Relaxed structures from a DFT study of Mo on Si's site in a stack of amorphous SiO2 between Mo(110) electrodes with 1.8 more O per nm²

They can include metastable forms and reference structures, such as a clean host or a free molecule. Learned potentials proposed many of the starting structures, and made any amorphous part.

A periodic cell (Mo81O88Si41), relaxed in r2SCAN:
210
Lattice="10.3305 0 0 -0.961 10.8722 0 0.6395 -0.0669 28.3016" pbc="T T T"
Mo 0.241 2.491 0.035
Mo 0.099 5.179 0.003
Mo -0.24 7.759 0.05
Mo 8.186 0.426 0.099
Mo 2.966 1.708 0.113
Mo 8.002 3.082 0.066
Mo 5.306 3.778 0.064
Mo 2.775 4.282 0.051
Mo 5.081 6.415 0.05
Mo 2.44 7.175 0.075
Mo 7.333 8.521 0.14
Mo 2.091 9.816 0.118
Mo -0.434 10.74 0.07
Mo 7.721 5.806 0.181
Mo 9.369 1.372 2.236
Mo 6.736 2.077 2.239
Mo 1.457 3.423 2.239
Mo 6.513 4.777 2.242
Mo 3.873 5.459 2.212
Mo 8.914 6.796 2.244
Mo 6.223 7.511 2.206
Mo 3.628 8.161 2.25
Mo 0.978 8.87 2.213
Mo 8.677 9.516 2.21
Mo 6.01 10.254 2.216
Mo 3.43 10.854 2.184
Mo 1.688 0.725 2.29
Mo 4.147 2.721 2.253
Mo 9.146 4.087 2.271
Mo 1.207 6.133 2.259
Mo 8.186 0.372 4.463
Mo 5.557 1.029 4.46
Mo 2.899 1.706 4.47
Mo 0.241 2.418 4.514
Mo 7.957 3.069 4.474
Mo 5.31 3.748 4.498
Mo 2.663 4.426 4.472
Mo 0.025 5.114 4.495
Mo 7.698 5.794 4.482
Mo 5.057 6.459 4.478
Mo 2.426 7.15 4.463
Mo -0.224 7.825 4.473
Mo 7.455 8.521 4.45
Mo 4.84 9.173 4.455
Mo 2.181 9.871 4.469
Mo -0.478 10.569 4.468
Mo 4.362 -0.003 6.622
Mo 1.673 0.718 6.727
Mo 4.091 2.714 6.707
Mo 1.453 3.409 6.713
Mo 6.512 4.725 6.734
Mo 3.84 5.462 6.719
Mo 1.221 6.114 6.737
Mo 8.891 6.841 6.692
Mo 6.299 7.487 6.699
Mo 3.618 8.15 6.703
Mo 0.991 8.87 6.651
Mo 8.674 9.552 6.71
Mo 6.008 10.195 6.701
Mo 9.364 1.378 6.771
Mo 6.724 2.042 6.761
Mo 9.104 4.117 6.764
Mo 2.978 1.61 8.793
Mo -0.016 5.089 8.806
Mo 5.131 6.495 8.767
Mo -0.283 7.849 8.844
Mo 4.834 9.294 8.803
Mo 2.202 9.906 8.781
Mo 8.28 0.331 8.882
Mo 5.616 1.087 8.915
Mo 2.466 7.286 8.936
Mo -0.431 10.381 8.938
Mo 0.205 2.499 8.953
Mo 5.194 3.865 8.995
Mo 2.596 4.327 9.005
Mo 7.353 8.567 8.997
Mo 7.653 5.724 9.081
Mo 7.919 3.194 9.165
O 1.861 2.681 10.064
O 6.241 2.493 10.313
O 9.382 6.308 10.317
O 9.749 0.57 10.469
O 4.005 7.018 10.475
Si 1.119 8.763 10.798
Si 4.183 5.425 10.925
O 7.087 8.294 10.906
Mo 6.591 4.194 11.326
O 2.601 5.007 11.266
O 8.568 3.469 11.406
O 1.692 9.9 11.83
Si 9.822 6.518 11.904
O 0.628 7.655 11.931
Si 9.698 0.38 12.111
O 5.196 5.275 12.176
O 0.2 5.143 12.406
Si 7.622 8.409 12.413
O 8.596 9.703 12.52
Si 1.752 4.686 12.616
O 0.758 0.912 12.676
O 8.514 7.048 12.719
O 8.514 1.258 12.779
O 4.025 9.831 12.935
Si 8.419 2.883 12.985
O 1.981 3.148 13.011
O 6.938 3.478 13.179
Si 2.447 10.099 13.231
O 6.41 8.635 13.457
Si 1.77 1.674 13.649
O 3.106 0.759 13.725
O 2.389 5.602 13.763
Si 5.108 9.367 14.059
O 9.409 3.271 14.262
O 1.978 9.059 14.404
O 5.438 10.746 14.836
O 1.135 1.896 15.13
O 4.378 8.316 15.05
O 5.426 2.411 15.359
Si 2.374 5.331 15.357
Si 0.114 3.109 15.542
Si 2.846 8.323 15.58
O 1.036 4.459 15.735
O 3.752 4.551 15.708
Si 6.252 1.091 15.858
O 2.334 6.832 15.975
O 7.753 1.503 16.251
Si 4.942 3.646 16.305
O 6.279 4.492 16.752
O 2.768 9.231 16.912
O 9.762 2.737 16.995
O 5.536 0.63 17.237
O 5.22 6.818 17.349
Si 8.708 1.591 17.538
O 4.329 2.988 17.658
O 0.363 9.765 17.733
O 9.435 0.176 17.8
Si 6.382 5.714 17.81
Si 1.918 9.998 18.033
O 7.927 6.189 18.061
O 3.143 0.718 18.16
Si 4.551 1.494 18.203
Si 9.392 10.041 18.64
Si 4.458 6.638 18.807
O 8.686 8.596 18.836
O 7.84 1.81 18.929
O 2.883 6.221 18.89
O 0.166 6.625 19.081
Si 8.896 7.012 19.109
O 5.557 5.466 19.24
O 2.311 9.405 19.464
O 4.726 8.004 19.588
O 5.27 1.56 19.652
Si 1.572 6.31 19.882
Si 6.795 1.137 20.011
O 5.862 10.377 20.056
O 9.813 10.717 20.065
O 8.347 6.716 20.597
O 1.388 4.92 20.696
Si 5.216 9.04 20.709
O 1.943 7.413 21.012
Si 2.345 8.984 21.008
O 7.109 1.649 21.512
O 6.385 8.336 21.573
O 3.846 9.308 21.57
Si -0.187 10.548 21.65
Si 7.393 7.086 21.83
O 1.207 9.753 21.846
Si 1.265 4.38 22.209
O 6.538 5.796 22.239
O 8.839 9.79 22.247
O 10.267 3.444 22.347
O 0.997 1.052 22.467
O 2.515 3.392 22.616
Si 7.407 1.544 23.086
O 8.283 7.464 23.134
Si 10.353 2.083 23.245
O 4.888 4.196 23.244
O 1.246 5.608 23.275
O 8.969 1.258 23.352
Si 5.779 5.479 23.612
Si 8.451 8.996 23.602
O 7.2 2.976 23.777
Si 3.557 3.538 23.843
O 6.495 0.453 23.865
O 4.844 6.689 24.095
O 7.119 9.394 24.446
O 9.763 9.178 24.545
O 3.973 2.252 24.742
O 0.472 2.55 24.74
O 4.393 9.1 24.738
Si 1.758 5.659 24.833
O 2.943 4.563 24.93
O 6.806 5.21 24.86
Si 5.697 10.075 24.893
O 2.451 7.14 25.082
Si 7.226 3.692 25.206
Si 4.043 7.574 25.172
O 0.455 5.081 25.687
O 8.645 3.53 25.983
Si 10.364 3.461 26.057
Si 9.838 9.228 26.133
O 6.068 3.029 26.16
Si 4.48 2.363 26.318
O 5.725 10.47 26.476
O 4.602 7.409 26.729
O 9.236 7.856 26.798
O 0.993 9.339 26.848
O 9.067 10.51 26.783
O 2.431 5.56 27.243
Mo 6.168 0.843 28.247
Mo 5.467 9.085 28.155

A periodic cell (Mo81O88Si41), relaxed in r2SCAN:
210
Lattice="10.3305 0 0 -0.961 10.8722 0 0.6395 -0.0669 28.3016" pbc="T T T"
Mo 0.236 2.458 0.023
Mo 0.126 5.152 0.015
Mo 2.953 1.726 0.114
Mo 8.001 3.103 0.078
Mo 5.331 3.775 0.087
Mo 2.78 4.295 0.084
Mo 7.751 5.878 0.146
Mo 5.111 6.443 0.079
Mo 2.461 7.185 0.085
Mo -0.098 7.782 0.124
Mo 7.376 8.556 0.095
Mo -0.456 10.71 0.072
Mo 8.153 0.47 0.164
Mo 2.108 9.859 0.196
Mo 4.386 -0.004 2.207
Mo 3.881 5.462 2.227
Mo 8.905 6.8 2.247
Mo 6.232 7.517 2.22
Mo 8.677 9.518 2.227
Mo 6.012 10.255 2.228
Mo 1.671 0.726 2.3
Mo 9.368 1.384 2.254
Mo 6.731 2.097 2.278
Mo 4.143 2.725 2.277
Mo 1.456 3.42 2.252
Mo 9.142 4.098 2.273
Mo 6.516 4.784 2.266
Mo 1.218 6.124 2.285
Mo 3.63 8.166 2.277
Mo 0.983 8.868 2.265
Mo 8.187 0.375 4.488
Mo 5.557 1.04 4.494
Mo 2.898 1.715 4.496
Mo 0.239 2.421 4.538
Mo 7.962 3.073 4.5
Mo 5.308 3.759 4.515
Mo 2.663 4.429 4.493
Mo 0.022 5.114 4.507
Mo 7.7 5.796 4.5
Mo 5.063 6.466 4.496
Mo 2.431 7.147 4.48
Mo -0.229 7.832 4.493
Mo 7.452 8.528 4.468
Mo 4.835 9.186 4.484
Mo 2.178 9.881 4.496
Mo -0.48 10.584 4.498
Mo 4.36 0.003 6.66
Mo 4.087 2.724 6.732
Mo 1.453 3.409 6.738
Mo 3.831 5.463 6.736
Mo 1.204 6.118 6.735
Mo 8.881 6.834 6.705
Mo 6.286 7.484 6.723
Mo 3.614 8.16 6.716
Mo 0.988 8.88 6.656
Mo 8.663 9.551 6.734
Mo 6.009 10.19 6.738
Mo 1.665 0.737 6.769
Mo 9.367 1.381 6.812
Mo 6.721 2.036 6.783
Mo 9.12 4.097 6.802
Mo 6.512 4.728 6.77
Mo 2.98 1.643 8.829
Mo -0.012 5.104 8.824
Mo 5.091 6.502 8.794
Mo -0.29 7.832 8.849
Mo 4.808 9.28 8.848
Mo 2.2 9.931 8.797
Mo 8.249 0.311 8.913
Mo 2.41 7.287 8.919
Mo -0.446 10.368 8.942
Mo 5.649 1.107 8.95
Mo 5.193 3.845 9.01
Mo 2.581 4.375 8.981
Mo 7.342 8.522 9.014
Mo 0.221 2.496 9.109
Mo 7.598 5.663 9.144
Mo 8.048 3.065 9.17
O 1.955 2.737 10.129
O 6.321 2.613 10.331
O 9.358 6.3 10.32
O 9.677 0.279 10.505
O 3.914 7.194 10.467
Si 1.066 8.718 10.786
O 7.146 8.397 10.944
O 9.394 2.986 11.016
Si 4.095 5.625 10.964
Mo 6.384 4.477 11.129
O 2.554 5.092 11.242
O 1.714 9.858 11.763
Si 9.786 6.503 11.913
O 0.587 7.646 11.958
Si 9.693 0.288 12.147
O 5.136 5.544 12.206
O 0.167 5.123 12.392
Si 7.628 8.394 12.472
O 0.773 0.882 12.624
Si 8.815 2.88 12.596
O 7.505 3.808 12.58
Si 1.728 4.679 12.586
O 8.519 1.254 12.705
O 8.481 7.008 12.733
O 8.615 9.659 12.717
O 2.012 3.141 12.945
O 4.032 9.761 12.876
Si 2.465 10.07 13.168
O 6.389 8.574 13.485
O 3.159 0.75 13.609
Si 1.812 1.652 13.57
O 2.368 5.608 13.72
Si 5.098 9.352 14.036
O 9.599 3.196 14.063
O 1.972 9.073 14.37
O 5.423 10.772 14.736
O 1.24 1.856 15.079
O 4.361 8.345 15.063
O 5.513 2.477 15.258
Si 2.391 5.333 15.313
Si 0.184 3.06 15.433
O 3.803 4.595 15.625
Si 2.822 8.334 15.56
O 1.085 4.42 15.69
Si 6.27 1.112 15.767
O 2.324 6.831 15.936
O 7.77 1.456 16.206
Si 4.979 3.678 16.232
O 6.305 4.511 16.726
O 9.784 2.702 16.873
O 2.729 9.223 16.902
O 5.501 0.652 17.118
O 5.23 6.828 17.31
Si 8.726 1.59 17.483
O 4.324 2.998 17.552
O 0.349 9.771 17.748
O 9.438 0.183 17.816
Si 6.397 5.735 17.782
O 7.942 6.204 18.031
Si 1.905 10.016 18.022
O 3.138 0.737 18.112
Si 4.547 1.51 18.114
Si 9.384 10.044 18.662
Si 4.465 6.661 18.769
O 7.852 1.849 18.874
O 2.894 6.233 18.865
O 8.682 8.597 18.857
O 0.177 6.632 19.079
Si 8.904 7.01 19.099
O 5.571 5.499 19.215
O 4.718 8.046 19.525
O 2.31 9.455 19.462
O 5.283 1.59 19.553
Si 1.591 6.321 19.869
Si 6.8 1.176 19.955
O 5.87 10.414 20.001
O 9.804 10.707 20.093
O 8.342 6.675 20.575
Si 5.228 9.072 20.648
O 1.42 4.934 20.693
O 1.972 7.431 20.99
Si 2.364 9.004 20.996
O 7.066 1.675 21.476
O 6.407 8.358 21.488
O 3.873 9.331 21.537
Si -0.174 10.536 21.674
Si 7.36 7.074 21.777
O 1.229 9.753 21.857
Si 1.281 4.379 22.201
O 6.455 5.818 22.184
O 10.282 3.442 22.314
O 8.874 9.763 22.294
O 1.006 1.044 22.485
O 2.525 3.389 22.62
Si 7.384 1.551 23.051
O 8.224 7.43 23.101
Si 10.338 2.084 23.219
O 8.952 1.256 23.274
O 4.893 4.193 23.263
O 1.246 5.599 23.278
Si 5.766 5.497 23.595
Si 8.401 8.948 23.602
O 6.481 0.459 23.846
O 7.207 2.971 23.775
Si 3.561 3.53 23.854
O 4.834 6.693 24.113
O 7.063 9.372 24.414
O 9.665 9.038 24.617
O 0.424 2.55 24.723
O 4.353 9.109 24.736
O 3.978 2.244 24.754
O 6.844 5.239 24.801
Si 1.757 5.648 24.837
O 2.942 4.554 24.937
Si 5.661 10.081 24.882
O 2.439 7.131 25.093
Si 7.227 3.72 25.187
Si 4.026 7.581 25.184
O 0.463 5.072 25.701
O 8.633 3.558 25.992
O 6.047 3.113 26.148
Si 10.351 3.453 26.057
Si 9.75 8.981 26.195
Si 4.498 2.374 26.327
O 5.71 10.465 26.469
O 4.589 7.43 26.743
O 0.892 9.27 26.837
O 9.258 7.565 26.878
O 8.803 10.08 26.982
O 2.456 5.553 27.257
Mo 5.471 9.103 28.165
Mo 6.146 0.858 28.255

A periodic cell (Mo81O88Si41), relaxed in r2SCAN:
210
Lattice="10.3305 0 0 -0.961 10.8722 0 0.6395 -0.0669 28.3016" pbc="T T T"
Mo 0.253 2.483 0.015
Mo 0.132 5.177 -0.003
Mo 8.175 0.504 0.146
Mo 2.96 1.753 0.116
Mo 8.011 3.143 0.065
Mo 5.339 3.812 0.071
Mo 2.791 4.33 0.069
Mo 7.768 5.922 0.12
Mo 5.129 6.475 0.057
Mo 2.47 7.229 0.077
Mo -0.072 7.83 0.104
Mo 7.382 8.599 0.077
Mo -0.442 10.716 0.062
Mo 2.123 9.905 0.194
Mo 4.403 0.031 2.198
Mo 9.387 1.422 2.239
Mo 1.468 3.462 2.239
Mo 9.161 4.142 2.248
Mo 6.53 4.819 2.247
Mo 3.893 5.498 2.212
Mo 8.918 6.846 2.227
Mo 6.246 7.555 2.212
Mo 8.693 9.567 2.212
Mo 6.03 10.293 2.218
Mo 1.689 0.761 2.296
Mo 6.751 2.134 2.262
Mo 4.162 2.763 2.263
Mo 1.234 6.165 2.269
Mo 3.644 8.208 2.259
Mo 0.994 8.903 2.264
Mo 8.205 0.42 4.482
Mo 5.582 1.086 4.489
Mo 2.926 1.749 4.48
Mo 0.263 2.462 4.511
Mo 7.98 3.113 4.48
Mo 5.325 3.804 4.487
Mo 2.692 4.469 4.475
Mo 0.033 5.169 4.494
Mo 7.721 5.843 4.464
Mo 5.076 6.521 4.471
Mo 2.452 7.191 4.475
Mo -0.205 7.893 4.477
Mo 7.471 8.579 4.463
Mo 4.845 9.239 4.47
Mo 2.207 9.922 4.495
Mo -0.458 10.626 4.497
Mo 4.377 0.043 6.654
Mo 4.122 2.749 6.732
Mo 1.472 3.451 6.701
Mo 9.143 4.166 6.735
Mo 6.541 4.807 6.684
Mo 3.861 5.512 6.714
Mo 1.234 6.175 6.735
Mo 8.895 6.891 6.689
Mo 6.296 7.554 6.663
Mo 3.652 8.197 6.722
Mo 1.022 8.906 6.68
Mo 8.686 9.605 6.748
Mo 6.031 10.272 6.747
Mo 1.687 0.752 6.75
Mo 9.374 1.453 6.799
Mo 6.744 2.122 6.759
Mo 3.035 1.638 8.814
Mo 0.008 5.132 8.8
Mo 7.692 5.924 8.837
Mo 5.135 6.526 8.834
Mo 4.841 9.314 8.792
Mo 2.215 9.934 8.834
Mo 8.215 0.499 8.913
Mo 0.262 2.583 8.92
Mo 5.29 3.935 8.882
Mo -0.253 7.916 8.874
Mo -0.44 10.428 8.937
Mo 2.592 4.406 8.96
Mo 2.508 7.284 8.966
Mo 7.362 8.588 9.026
Mo 5.607 1.149 9.105
Mo 7.926 3.216 9.186
O 1.895 2.702 10.032
O 9.352 6.292 10.296
O 9.678 0.424 10.512
O 4.222 6.816 10.655
Si 1.2 8.559 10.844
Si 4.263 5.171 10.924
O 7.137 8.381 10.938
O 5.595 1.457 11.164
O 2.598 4.955 11.197
Mo 6.278 3.08 11.373
O 8.311 3.154 11.383
O 1.746 9.786 11.78
Si 9.8 6.418 11.887
O 0.636 7.527 12.005
Si 9.753 0.25 12.147
O 5.083 4.5 12.137
O 0.164 4.995 12.293
Si 1.743 4.606 12.537
Si 7.666 8.353 12.455
O 0.835 0.836 12.596
O 8.712 9.583 12.618
O 8.494 6.945 12.705
O 8.605 1.097 12.905
O 4.07 9.745 12.915
O 2.011 3.082 12.96
Si 8.399 2.711 13.071
Si 2.495 10.035 13.187
O 6.895 3.167 13.33
O 6.454 8.586 13.501
Si 1.817 1.608 13.595
O 3.158 0.699 13.662
O 2.323 5.537 13.707
Si 5.128 9.307 14.069
O 9.438 3.212 14.249
O 1.994 9.017 14.365
O 5.417 10.691 14.856
O 1.168 1.821 15.074
O 4.378 8.26 15.051
Si 2.358 5.278 15.304
O 5.355 2.338 15.373
Si 0.149 3.025 15.523
Si 2.836 8.274 15.553
O 1.047 4.384 15.723
O 3.745 4.518 15.66
Si 6.224 1.048 15.862
O 2.315 6.78 15.921
O 7.724 1.488 16.239
Si 4.905 3.599 16.294
O 6.251 4.426 16.755
O 2.727 9.177 16.89
O 9.791 2.639 16.968
O 5.531 0.596 17.259
O 5.208 6.762 17.305
Si 8.687 1.545 17.523
O 4.276 2.958 17.651
O 0.324 9.761 17.702
O 9.364 0.11 17.811
Si 6.368 5.666 17.788
O 7.918 6.136 18.027
Si 1.884 9.96 18.007
O 3.131 0.673 18.154
Si 4.528 1.468 18.201
Si 9.361 9.995 18.632
Si 4.447 6.622 18.767
O 8.685 8.536 18.827
O 7.827 1.807 18.914
O 2.876 6.193 18.867
O 0.158 6.562 19.067
Si 8.887 6.949 19.084
O 5.551 5.468 19.233
O 2.241 9.351 19.441
O 4.698 8.023 19.496
O 5.25 1.562 19.648
Si 1.569 6.265 19.865
Si 6.779 1.138 19.997
O 5.844 10.379 20.034
O 9.781 10.664 20.063
O 8.326 6.641 20.566
Si 5.193 9.028 20.645
O 1.407 4.876 20.686
O 1.933 7.367 21
Si 2.317 8.942 20.985
O 7.097 1.647 21.501
O 6.367 8.303 21.481
O 3.826 9.277 21.52
Si -0.207 10.506 21.647
Si 7.347 7.04 21.769
O 1.186 9.706 21.84
Si 1.271 4.344 22.201
O 6.465 5.774 22.191
O 10.27 3.411 22.325
O 8.827 9.755 22.268
O 0.982 1.012 22.462
O 2.517 3.358 22.627
Si 7.393 1.541 23.075
O 8.211 7.417 23.088
Si 10.341 2.055 23.231
O 8.954 1.234 23.336
O 4.884 4.181 23.268
O 1.241 5.573 23.268
Si 5.763 5.48 23.6
Si 8.373 8.938 23.583
O 7.215 2.975 23.77
O 6.466 0.465 23.858
Si 3.554 3.514 23.856
O 4.84 6.691 24.104
O 7.036 9.355 24.399
O 9.64 9.042 24.593
O 0.453 2.536 24.725
O 4.335 9.109 24.725
O 3.98 2.234 24.759
O 6.833 5.229 24.817
Si 1.758 5.641 24.824
O 2.937 4.543 24.937
Si 5.644 10.076 24.876
O 2.44 7.125 25.068
Si 7.237 3.713 25.187
Si 4.024 7.578 25.171
O 0.469 5.072 25.701
O 8.649 3.551 25.979
Si 10.367 3.448 26.051
O 6.068 3.086 26.15
Si 9.742 8.996 26.171
Si 4.502 2.379 26.328
O 5.7 10.47 26.46
O 4.592 7.44 26.73
O 0.888 9.283 26.798
O 9.253 7.583 26.869
O 8.809 10.105 26.96
O 2.467 5.592 27.25
Mo 6.174 0.891 28.241
Mo 5.499 9.136 28.156

A periodic cell (Mo81O88Si41), relaxed in r2SCAN:
210
Lattice="10.3305 0 0 -0.961 10.8722 0 0.6395 -0.0669 28.3016" pbc="T T T"
Mo 0.265 2.443 0.007
Mo 8.187 0.457 0.143
Mo 2.982 1.707 0.098
Mo 8.024 3.091 0.057
Mo 5.357 3.758 0.071
Mo 2.801 4.28 0.066
Mo 7.778 5.863 0.122
Mo 5.144 6.428 0.054
Mo 2.487 7.175 0.065
Mo -0.071 7.771 0.1
Mo 7.412 8.544 0.067
Mo -0.429 10.687 0.054
Mo 2.134 9.84 0.169
Mo 9.399 1.372 2.229
Mo 1.485 3.406 2.231
Mo 6.545 4.769 2.244
Mo 3.91 5.447 2.209
Mo 8.938 6.786 2.223
Mo 6.265 7.497 2.199
Mo 3.661 8.15 2.247
Mo 1.016 8.851 2.247
Mo 8.71 9.504 2.202
Mo 6.043 10.239 2.203
Mo 3.454 10.853 2.187
Mo 1.703 0.712 2.279
Mo 6.759 2.082 2.255
Mo 4.173 2.713 2.257
Mo 9.171 4.088 2.252
Mo 1.25 6.111 2.263
Mo 7.487 8.512 4.439
Mo 8.217 0.365 4.466
Mo 5.586 1.028 4.465
Mo 2.929 1.704 4.471
Mo 0.272 2.412 4.509
Mo 7.994 3.062 4.473
Mo 5.339 3.75 4.5
Mo 2.699 4.415 4.475
Mo 0.053 5.101 4.492
Mo 7.732 5.782 4.479
Mo 5.093 6.457 4.468
Mo 2.468 7.128 4.466
Mo -0.192 7.815 4.467
Mo 4.867 9.17 4.453
Mo 2.218 9.862 4.472
Mo -0.442 10.57 4.475
Mo 4.368 0.006 6.621
Mo 1.026 8.858 6.641
Mo 1.694 0.717 6.725
Mo 4.117 2.71 6.741
Mo 1.476 3.396 6.719
Mo 6.54 4.726 6.718
Mo 3.877 5.441 6.747
Mo 1.243 6.104 6.731
Mo 8.929 6.831 6.681
Mo 6.326 7.476 6.692
Mo 3.652 8.139 6.699
Mo 8.71 9.531 6.69
Mo 6.036 10.179 6.691
Mo 9.391 1.377 6.778
Mo 6.745 2.037 6.756
Mo 9.128 4.107 6.777
Mo 3.035 1.628 8.828
Mo 0.003 5.074 8.818
Mo 5.163 6.463 8.783
Mo -0.244 7.848 8.844
Mo 4.831 9.231 8.774
Mo 2.229 9.92 8.777
Mo 8.294 0.305 8.896
Mo 5.65 1.05 8.899
Mo 2.463 7.283 8.936
Mo -0.389 10.389 8.897
Mo 0.252 2.474 8.971
Mo 2.592 4.353 9.009
Mo 7.703 5.8 9.033
Mo 7.374 8.568 8.97
Mo 7.947 3.151 9.137
Mo 5.277 3.883 9.11
O 7.191 1.466 10.101
O 1.895 2.701 10.083
O 9.401 6.322 10.314
O 9.843 0.612 10.414
O 3.989 7.056 10.447
Si 1.136 8.761 10.8
Si 4.152 5.472 10.938
O 7.062 8.339 10.886
Mo 6.557 4.418 11.293
O 2.58 5.056 11.284
O 8.49 3.627 11.366
O 1.675 9.929 11.816
Si 9.812 6.548 11.909
O 0.634 7.672 11.943
Si 9.713 0.439 12.058
O 5.205 5.456 12.18
O 0.18 5.174 12.428
Si 7.605 8.466 12.388
O 8.574 9.766 12.47
O 0.773 0.948 12.636
Si 1.733 4.725 12.632
O 8.537 1.34 12.693
O 8.507 7.113 12.703
Si 8.331 2.946 12.914
O 3.996 9.859 12.926
O 1.976 3.19 13.026
O 6.81 3.444 13.061
Si 2.419 10.129 13.228
O 6.4 8.688 13.444
Si 1.745 1.71 13.644
O 3.072 0.782 13.745
O 2.381 5.646 13.77
Si 5.082 9.392 14.046
O 9.298 3.336 14.228
O 1.949 9.078 14.391
O 5.394 10.768 14.837
O 4.35 8.331 15.03
O 1.042 1.936 15.092
O 5.377 2.425 15.364
Si 2.328 5.359 15.36
Si 10.355 3.158 15.494
Si 2.82 8.345 15.567
O 0.968 4.5 15.692
O 3.691 4.561 15.73
Si 6.21 1.109 15.861
O 2.299 6.86 15.982
O 7.713 1.513 16.247
Si 4.893 3.659 16.311
O 6.24 4.497 16.743
O 2.746 9.265 16.894
O 9.702 2.784 16.963
O 5.504 0.651 17.247
O 5.195 6.825 17.316
Si 8.675 1.623 17.526
O 4.289 3.003 17.671
O 0.335 9.807 17.703
O 9.413 0.216 17.806
Si 6.362 5.73 17.784
O 7.913 6.2 18.016
Si 1.89 10.011 18.024
O 3.127 0.724 18.203
Si 4.527 1.513 18.221
Si 9.368 10.06 18.624
Si 4.437 6.656 18.778
O 8.675 8.604 18.796
O 7.815 1.847 18.922
O 2.867 6.223 18.877
O 0.153 6.628 19.072
Si 8.882 7.019 19.071
O 5.548 5.502 19.224
O 2.242 9.366 19.443
O 4.693 8.04 19.534
O 5.256 1.592 19.664
Si 1.559 6.306 19.874
Si 6.782 1.161 20.005
O 5.843 10.4 20.023
O 9.783 10.699 20.069
O 8.314 6.715 20.55
O 1.379 4.914 20.688
Si 5.192 9.061 20.663
O 1.941 7.396 21.015
Si 2.321 8.972 20.992
O 7.111 1.643 21.513
O 6.36 8.346 21.518
O 3.824 9.325 21.531
Si -0.203 10.532 21.65
Si 7.345 7.078 21.771
O 1.188 9.734 21.842
Si 1.266 4.367 22.202
O 6.474 5.798 22.176
O 10.268 3.431 22.336
O 8.835 9.775 22.274
O 0.989 1.038 22.462
O 2.519 3.381 22.609
Si 7.403 1.539 23.088
O 8.225 7.432 23.086
Si 10.348 2.072 23.237
O 4.894 4.185 23.241
O 1.242 5.588 23.277
O 8.965 1.245 23.355
Si 5.771 5.484 23.581
Si 8.398 8.949 23.589
O 7.211 2.977 23.769
Si 3.565 3.521 23.836
O 6.484 0.458 23.875
O 4.839 6.688 24.086
O 7.067 9.36 24.418
O 9.676 9.044 24.587
O 3.988 2.238 24.737
O 0.472 2.543 24.729
O 4.36 9.099 24.738
O 6.839 5.236 24.8
Si 1.769 5.64 24.83
O 2.953 4.547 24.922
Si 5.668 10.068 24.89
O 2.451 7.123 25.084
Si 7.239 3.721 25.182
Si 4.04 7.566 25.171
O 0.48 5.067 25.706
O 8.653 3.551 25.971
O 6.064 3.1 26.139
Si 10.37 3.446 26.053
Si 9.781 8.975 26.165
Si 4.511 2.366 26.31
O 5.726 10.449 26.475
O 4.615 7.4 26.723
O 9.294 7.556 26.846
O 0.923 9.264 26.805
O 8.834 10.069 26.96
O 2.485 5.542 27.239
Mo 6.17 0.847 28.24
Mo 5.506 9.083 28.159
Mo 0.793 5.063 28.293
